Relaxed crystal structures

BiCuTe (Pnma), relaxed in r2SCAN+rVV10:
{"group": "Pnma", "cell": {"a": 12.896, "b": 4.408, "c": 6.237}, "sites": [["Cu", "4c", 0.192, 0.25, 0.0692], ["Bi", "4c", 0.0288, 0.25, 0.3435], ["Te", "4c", 0.1741, 0.75, 0.8708]]}

CuSn2Bi3 (Imm2), relaxed in r2SCAN+rVV10:
{"group": "Imm2", "cell": {"a": 13.749, "b": 4.64, "c": 6.439}, "sites": [["Cu", "2a", 0, 0, 0], ["Sn", "4c", 0.3348, 0, 0.9563], ["Bi", "2b", 0, 0.5, 0.1711], ["Bi", "4c", 0.1474, 0, 0.738]]}

Cu2Bi4Te (R-3m), relaxed in r2SCAN+rVV10:
{"group": "R-3m", "cell": {"a": 4.484, "c": 35.728}, "sites": [["Te", "3a", 0, 0, 0], ["Cu", "6c", 0, 0, 0.3444], ["Bi", "6c", 0, 0, 0.4205], ["Bi", "6c", 0, 0, 0.2016]]}

Cu2SnBi6 (R-3m), relaxed in r2SCAN+rVV10:
{"group": "R-3m", "cell": {"a": 4.465, "c": 46.9}, "sites": [["Sn", "3a", 0, 0, 0], ["Cu", "6c", 0, 0, 0.3289], ["Bi", "6c", 0, 0, 0.2709], ["Bi", "6c", 0, 0, 0.431], ["Bi", "6c", 0, 0, 0.149]]}

Cu2Bi4Te (R-3m), relaxed in r2SCAN+rVV10:
{"group": "R-3m", "cell": {"a": 4.335, "c": 74.071}, "sites": [["Cu", "6c", 0, 0, 0.0169], ["Cu", "6c", 0, 0, 0.3262], ["Te", "6c", 0, 0, 0.3614], ["Bi", "6c", 0, 0, 0.068], ["Bi", "6c", 0, 0, 0.2424], ["Bi", "6c", 0, 0, 0.4595], ["Bi", "6c", 0, 0, 0.1491]]}

Cu2Bi4Te (C2/m), relaxed in r2SCAN+rVV10:
{"group": "C2/m", "cell": {"a": 7.634, "b": 4.378, "c": 24.054, "beta": 94.51}, "sites": [["Cu", "4i", 0.0656, 0, 0.0506], ["Cu", "4i", 0.7272, 0, 0.0278], ["Te", "4i", 0.4081, 0, 0.0816], ["Bi", "4i", 0.0922, 0, 0.2012], ["Bi", "4i", 0.7772, 0, 0.2707], ["Bi", "4i", 0.4689, 0, 0.3775], ["Bi", "4i", 0.154, 0, 0.447]]}

LiCu3Bi8Te2 (R3m), relaxed in r2SCAN+rVV10:
{"group": "R3m", "cell": {"a": 4.424, "c": 72.024}, "sites": [["Te", "3a", 0, 0, 0], ["Te", "3a", 0, 0, 0.7197], ["Li", "3a", 0, 0, 0.0379], ["Cu", "3a", 0, 0, 0.6833], ["Cu", "3a", 0, 0, 0.3925], ["Cu", "3a", 0, 0, 0.3427], ["Bi", "3a", 0, 0, 0.4307], ["Bi", "3a", 0, 0, 0.12], ["Bi", "3a", 0, 0, 0.8216], ["Bi", "3a", 0, 0, 0.5112], ["Bi", "3a", 0, 0, 0.2125], ["Bi", "3a", 0, 0, 0.9021], ["Bi", "3a", 0, 0, 0.604], ["Bi", "3a", 0, 0, 0.2935]]}

LiCu2Bi8Sb (P3m1), relaxed in r2SCAN+rVV10:
{"group": "P3m1", "cell": {"a": 4.485, "c": 20.338}, "sites": [["Sb", "1a", 0, 0, 0], ["Cu", "1b", "1/3", "2/3", 0.0218], ["Cu", "1c", "2/3", "1/3", 0.9709], ["Li", "1c", "2/3", "1/3", 0.0906], ["Bi", "1b", "1/3", "2/3", 0.1658], ["Bi", "1c", "2/3", "1/3", 0.2476], ["Bi", "1a", 0, 0, 0.3646], ["Bi", "1b", "1/3", "2/3", 0.4446], ["Bi", "1c", "2/3", "1/3", 0.5627], ["Bi", "1a", 0, 0, 0.6426], ["Bi", "1b", "1/3", "2/3", 0.7623], ["Bi", "1c", "2/3", "1/3", 0.8407]]}

LiCu2Bi8Sb (P3m1), relaxed in r2SCAN+rVV10:
{"group": "P3m1", "cell": {"a": 4.448, "c": 20.844}, "sites": [["Sb", "1a", 0, 0, 0], ["Cu", "1b", "1/3", "2/3", 0.973], ["Cu", "1c", "2/3", "1/3", 0.958], ["Li", "1c", "2/3", "1/3", 0.0786], ["Bi", "1b", "1/3", "2/3", 0.1613], ["Bi", "1c", "2/3", "1/3", 0.2411], ["Bi", "1a", 0, 0, 0.3593], ["Bi", "1b", "1/3", "2/3", 0.438], ["Bi", "1c", "2/3", "1/3", 0.5558], ["Bi", "1a", 0, 0, 0.6344], ["Bi", "1b", "1/3", "2/3", 0.7527], ["Bi", "1c", "2/3", "1/3", 0.8306]]}

LiCu2Bi7Sb2 (P3m1), relaxed in r2SCAN+rVV10:
{"group": "P3m1", "cell": {"a": 4.47, "c": 20.18}, "sites": [["Sb", "1a", 0, 0, 0], ["Cu", "1b", "1/3", "2/3", 0.0361], ["Cu", "1c", "2/3", "1/3", 0.9777], ["Li", "1c", "2/3", "1/3", 0.097], ["Sb", "1b", "1/3", "2/3", 0.1682], ["Bi", "1c", "2/3", "1/3", 0.2476], ["Bi", "1a", 0, 0, 0.3652], ["Bi", "1b", "1/3", "2/3", 0.4463], ["Bi", "1c", "2/3", "1/3", 0.565], ["Bi", "1a", 0, 0, 0.6461], ["Bi", "1b", "1/3", "2/3", 0.7667], ["Bi", "1c", "2/3", "1/3", 0.8461]]}

LiCu2Bi8As (P3m1), relaxed in rev-vdW-DF2:
{"group": "P3m1", "cell": {"a": 4.395, "c": 21.077}, "sites": [["As", "1a", 0, 0, 0], ["Cu", "1b", "1/3", "2/3", -0.0134], ["Cu", "1c", "2/3", "1/3", 0.9594], ["Li", "1c", "2/3", "1/3", 0.0746], ["Bi", "1b", "1/3", "2/3", 0.153], ["Bi", "1c", "2/3", "1/3", 0.2355], ["Bi", "1a", 0, 0, 0.3534], ["Bi", "1b", "1/3", "2/3", 0.4346], ["Bi", "1c", "2/3", "1/3", 0.5523], ["Bi", "1a", 0, 0, 0.6332], ["Bi", "1b", "1/3", "2/3", 0.7523], ["Bi", "1c", "2/3", "1/3", 0.8322]]}

LiCu2Bi9 (P3m1), relaxed in r2SCAN+rVV10:
{"group": "P3m1", "cell": {"a": 4.494, "c": 20.571}, "sites": [["Bi", "1a", 0, 0, 0], ["Cu", "1b", "1/3", "2/3", 0.9583], ["Cu", "1c", "2/3", "1/3", 0.952], ["Li", "1c", "2/3", "1/3", 0.0779], ["Bi", "1b", "1/3", "2/3", 0.1576], ["Bi", "1c", "2/3", "1/3", 0.2376], ["Bi", "1a", 0, 0, 0.3549], ["Bi", "1b", "1/3", "2/3", 0.4336], ["Bi", "1c", "2/3", "1/3", 0.5504], ["Bi", "1a", 0, 0, 0.6291], ["Bi", "1b", "1/3", "2/3", 0.746], ["Bi", "1c", "2/3", "1/3", 0.8241]]}

LiCu2Bi7Sb2 (R3m), relaxed in r2SCAN+rVV10:
{"group": "R3m", "cell": {"a": 4.432, "c": 61.423}, "sites": [["Sb", "3a", 0, 0, 0], ["Cu", "3a", 0, 0, 0.679], ["Cu", "3a", 0, 0, 0.3257], ["Li", "3a", 0, 0, 0.3655], ["Sb", "3a", 0, 0, 0.7227], ["Bi", "3a", 0, 0, 0.0823], ["Bi", "3a", 0, 0, 0.4545], ["Bi", "3a", 0, 0, 0.815], ["Bi", "3a", 0, 0, 0.1879], ["Bi", "3a", 0, 0, 0.5483], ["Bi", "3a", 0, 0, 0.9219], ["Bi", "3a", 0, 0, 0.2819]]}

LiCu2Bi8Sb (P-3m1), relaxed in r2SCAN+rVV10:
{"group": "P-3m1", "cell": {"a": 4.439, "c": 40.792}, "sites": [["Cu", "2c", 0, 0, 0.031], ["Cu", "2d", "2/3", "1/3", 0.0159], ["Sb", "2d", "1/3", "2/3", 0.0486], ["Li", "2d", "2/3", "1/3", 0.0816], ["Bi", "2c", 0, 0, 0.1272], ["Bi", "2d", "2/3", "1/3", 0.1681], ["Bi", "2d", "1/3", "2/3", 0.2284], ["Bi", "2c", 0, 0, 0.2689], ["Bi", "2d", "2/3", "1/3", 0.3289], ["Bi", "2d", "1/3", "2/3", 0.3693], ["Bi", "2c", 0, 0, 0.4295], ["Bi", "2d", "2/3", "1/3", 0.4699]]}

LiCu3Bi8Te2 (R3m), relaxed in r2SCAN+rVV10:
{"group": "R3m", "cell": {"a": 4.376, "c": 72.952}, "sites": [["Te", "3a", 0, 0, 0], ["Te", "3a", 0, 0, 0.719], ["Li", "3a", 0, 0, 0.3995], ["Cu", "3a", 0, 0, 0.3453], ["Cu", "3a", 0, 0, 0.684], ["Cu", "3a", 0, 0, 0.0358], ["Bi", "3a", 0, 0, 0.0961], ["Bi", "3a", 0, 0, 0.4526], ["Bi", "3a", 0, 0, 0.821], ["Bi", "3a", 0, 0, 0.1773], ["Bi", "3a", 0, 0, 0.5457], ["Bi", "3a", 0, 0, 0.9019], ["Bi", "3a", 0, 0, 0.2708], ["Bi", "3a", 0, 0, 0.6271]]}

LiCu3Bi8Te2 (P3m1), relaxed in r2SCAN+rVV10:
{"group": "P3m1", "cell": {"a": 4.426, "c": 24.014}, "sites": [["Te", "1a", 0, 0, 0], ["Te", "1c", "2/3", "1/3", 0.1535], ["Li", "1b", "1/3", "2/3", 0.1047], ["Cu", "1c", "2/3", "1/3", 0.0445], ["Cu", "1a", 0, 0, 0.1743], ["Cu", "1b", "1/3", "2/3", 0.9945], ["Bi", "1a", 0, 0, 0.2872], ["Bi", "1b", "1/3", "2/3", 0.3552], ["Bi", "1c", "2/3", "1/3", 0.4602], ["Bi", "1a", 0, 0, 0.5289], ["Bi", "1b", "1/3", "2/3", 0.633], ["Bi", "1c", "2/3", "1/3", 0.7017], ["Bi", "1a", 0, 0, 0.8068], ["Bi", "1b", "1/3", "2/3", 0.875]]}

LiCu3Bi8Te2 (R-3m), relaxed in r2SCAN+rVV10:
{"group": "R-3m", "cell": {"a": 4.427, "c": 142.302}, "sites": [["Cu", "6c", 0, 0, 0.3412], ["Cu", "6c", 0, 0, 0.6972], ["Cu", "6c", 0, 0, 0.3676], ["Te", "6c", 0, 0, 0.6785], ["Te", "6c", 0, 0, 0.0386], ["Li", "6c", 0, 0, 0.0193], ["Bi", "6c", 0, 0, 0.3921], ["Bi", "6c", 0, 0, 0.737], ["Bi", "6c", 0, 0, 0.0882], ["Bi", "6c", 0, 0, 0.4331], ["Bi", "6c", 0, 0, 0.7839], ["Bi", "6c", 0, 0, 0.1289], ["Bi", "6c", 0, 0, 0.4797], ["Bi", "6c", 0, 0, 0.8246]]}
